Relaxed structures: I4/mmm MoSi2(110) on P-3m1 Pr2O2S(0001)

3 cells of MoSi2(110) on 4 of Pr2O2S(0001), with [3-3-1] along [11-20]; the film is strained by +2.3% and +2.1% in the plane and −0.6% along its normal. The learned potential PET-MAD placed the film on the substrate, for up to three pairs of terminations. DFT then relaxed up to 6 Å on each side of the interface, with the rest of the substrate held and the rest of the film rigid, and the same atoms of each slab alone.

The interface (18 Mo, 24 O, 24 Pr, 12 S and 36 Si atoms), relaxed in r2SCAN+rVV10:
114
Lattice="7.9938 0 0 -3.9969 6.9228 0 0 0 46.08" pbc="T T F"
O -0.005 2.304 6.832
O 3.992 2.304 6.832
O -2.003 5.766 6.832
O 1.994 5.766 6.832
Pr 1.993 1.151 7.417
Pr 5.99 1.151 7.417
Pr -0.006 4.613 7.417
Pr 3.991 4.613 7.417
S 3.992 0.001 9.399
S 7.989 0.001 9.399
S 1.994 3.462 9.399
S 5.991 3.462 9.399
Pr -0.006 2.305 11.368
Pr 3.991 2.305 11.368
Pr -2.005 5.766 11.368
Pr 1.992 5.766 11.368
O 1.998 1.154 12.02
O 5.995 1.154 12.02
O 0 4.615 12.02
O 3.997 4.615 12.02
O 0 2.308 13.793
O 3.997 2.308 13.793
O -1.999 5.769 13.793
O 1.998 5.769 13.793
Pr 1.998 1.154 14.416
Pr 5.995 1.154 14.416
Pr 0 4.615 14.416
Pr 3.997 4.615 14.416
S 0 0 16.339
S 3.997 0 16.339
S -1.999 3.461 16.339
S 1.998 3.461 16.339
Pr 0 2.308 18.261
Pr 3.997 2.308 18.261
Pr -1.999 5.769 18.261
Pr 1.998 5.769 18.261
O 1.998 1.154 18.884
O 5.995 1.154 18.884
O 0 4.615 18.884
O 3.997 4.615 18.884
O 0 2.308 20.658
O 3.997 2.308 20.658
O -1.999 5.769 20.658
O 1.998 5.769 20.658
Pr 1.991 1.156 21.279
Pr 5.999 1.16 21.279
Pr 0.002 4.609 21.279
Pr 3.997 4.617 21.29
S 7.968 0.02 23.208
S 1.996 3.442 23.21
S -1.974 3.477 23.206
S 0.005 6.918 23.196
Pr 4.116 2.238 25.081
Pr 1.912 5.71 25.11
Pr -2.024 5.89 25.077
Pr 0.019 2.33 25.218
O 3.986 4.575 25.716
O 6.102 1.003 25.77
O 2.107 1.324 25.776
O -0.205 4.676 25.792
Si 4.045 4.693 27.451
Mo 6.601 0.055 27.997
Mo 2.578 2.191 27.976
Mo -1.273 4.586 28.003
Si -2.743 6.838 28.004
Si 5.229 2.362 28.075
Si 1.426 4.544 28.058
Si -0.01 6.912 28.07
Si -0.035 2.292 28.176
Si 1.99 1.144 30.189
Si 7.276 1.098 30.223
Mo 4.626 1.154 30.233
Mo 0.677 3.446 30.246
Si 3.303 3.436 30.186
Si 5.976 3.49 30.21
Si -0.693 5.713 30.189
Si 2.009 5.779 30.198
Mo 4.644 5.752 30.216
Si -2.695 6.881 32.432
Si -0.006 2.305 32.466
Mo 2.648 2.292 32.456
Si 5.301 2.282 32.47
Mo -1.347 4.598 32.458
Si 1.312 4.59 32.476
Si 3.982 4.606 32.468
Si -0.016 6.922 32.462
Mo 2.643 6.907 32.46
Mo 4.643 1.134 34.703
Si 7.301 1.114 34.703
Si 1.987 1.162 34.704
Mo 0.646 3.442 34.703
Si 3.304 3.421 34.703
Si 5.984 3.469 34.704
Si -0.693 5.729 34.703
Mo 4.643 5.75 34.703
Si 1.987 5.777 34.704
Mo 2.647 2.289 36.909
Mo -1.35 4.596 36.909
Mo 2.647 6.904 36.909
Si 3.99 0.001 36.952
Si -0.007 2.309 36.952
Si 5.302 2.274 36.95
Si 1.305 4.581 36.95
Si 3.99 4.616 36.952
Si -2.692 6.889 36.95
Mo 4.651 1.136 39.071
Mo 0.654 3.443 39.071
Mo 4.651 5.751 39.071
Si 7.302 1.116 39.156
Si 1.997 1.154 39.158
Si 3.305 3.424 39.156
Si 5.994 3.462 39.158
Si -0.691 5.731 39.156
Si 1.997 5.769 39.158

The strained slab of I4/mmm MoSi2(110) alone (18 Mo and 36 Si atoms), relaxed in r2SCAN+rVV10:
54
Lattice="7.9938 0 0 -3.9969 6.9228 0 0 0 25.6" pbc="T T F"
Si 4.001 0.056 7.199
Si 5.27 2.253 7.199
Si 0.004 2.364 7.199
Si 1.273 4.56 7.199
Si 4.001 4.671 7.199
Si -2.724 6.868 7.199
Mo 6.634 0 7.271
Mo 2.637 2.308 7.271
Mo -1.36 4.616 7.271
Si 7.287 1.132 9.406
Si 1.983 1.176 9.406
Mo 4.635 1.154 9.446
Si 3.29 3.44 9.406
Mo 0.638 3.462 9.446
Si 5.98 3.484 9.406
Si -0.707 5.748 9.406
Si 1.983 5.792 9.406
Mo 4.635 5.77 9.446
Si 3.975 0.013 11.674
Mo 6.634 0.001 11.672
Si -0.022 2.32 11.674
Mo 2.637 2.308 11.672
Si 5.295 2.296 11.675
Mo -1.36 4.616 11.672
Si 1.298 4.604 11.675
Si 3.975 4.628 11.674
Si -2.699 6.911 11.675
Si 7.292 1.132 13.913
Si 1.978 1.18 13.915
Mo 4.634 1.153 13.913
Si 3.295 3.44 13.913
Mo 0.637 3.46 13.913
Si 5.974 3.488 13.915
Si -0.702 5.747 13.913
Si 1.978 5.795 13.915
Mo 4.634 5.768 13.913
Mo 6.635 -0.001 16.119
Mo 2.638 2.307 16.119
Mo -1.359 4.615 16.119
Si 3.981 0.019 16.162
Si -0.016 2.327 16.162
Si 5.293 2.292 16.161
Si 1.296 4.6 16.161
Si 3.981 4.635 16.162
Si -2.701 6.907 16.161
Mo 4.642 1.154 18.282
Mo 0.645 3.462 18.282
Mo 4.642 5.769 18.282
Si 7.293 1.134 18.366
Si 1.988 1.172 18.368
Si 3.296 3.442 18.366
Si -2.009 3.48 18.368
Si -0.7 5.749 18.366
Si 1.988 5.787 18.368
